Relaxed structures: R-3c Zr3O(0001) on P63/mmc WS2(0001)

1 cell of Zr3O(0001) on 3 of WS2(0001), with [1-210] along [1-100]; the film is strained by −2.8% and −2.8% in the plane and +2.3% along its normal. The learned potential PET-MAD placed the film on the substrate, for up to three pairs of terminations. DFT then relaxed up to 6 Å on each side of the interface, with the rest of the substrate held and the rest of the film rigid, and the same atoms of each slab alone.

The strained slab of R-3c Zr3O(0001) alone (5 O and 15 Zr atoms), relaxed in r2SCAN+rVV10:
20
Lattice="0 5.4861 0 -4.7511 -2.7431 0 0 0 25.6" pbc="T T F"
Zr -1.591 0.895 7.035
Zr -3.135 3.673 7.046
Zr -0.013 3.675 7.039
O -1.579 -0.906 8.355
Zr -3.169 -0.024 9.624
Zr -0.02 0.034 9.619
Zr -1.539 2.762 9.626
O -4.744 -0.905 10.954
Zr -3.19 -1.838 12.292
Zr -4.715 0.905 12.293
Zr -1.578 0.959 12.293
O -3.163 1.836 13.617
Zr -3.123 0.026 14.925
Zr -4.745 2.713 14.928
Zr -1.608 2.771 14.925
O -1.579 -0.909 16.208
Zr -3.191 -1.779 17.524
Zr -1.527 0.926 17.516
Zr -0.007 3.626 17.518
O -4.747 -0.906 18.56
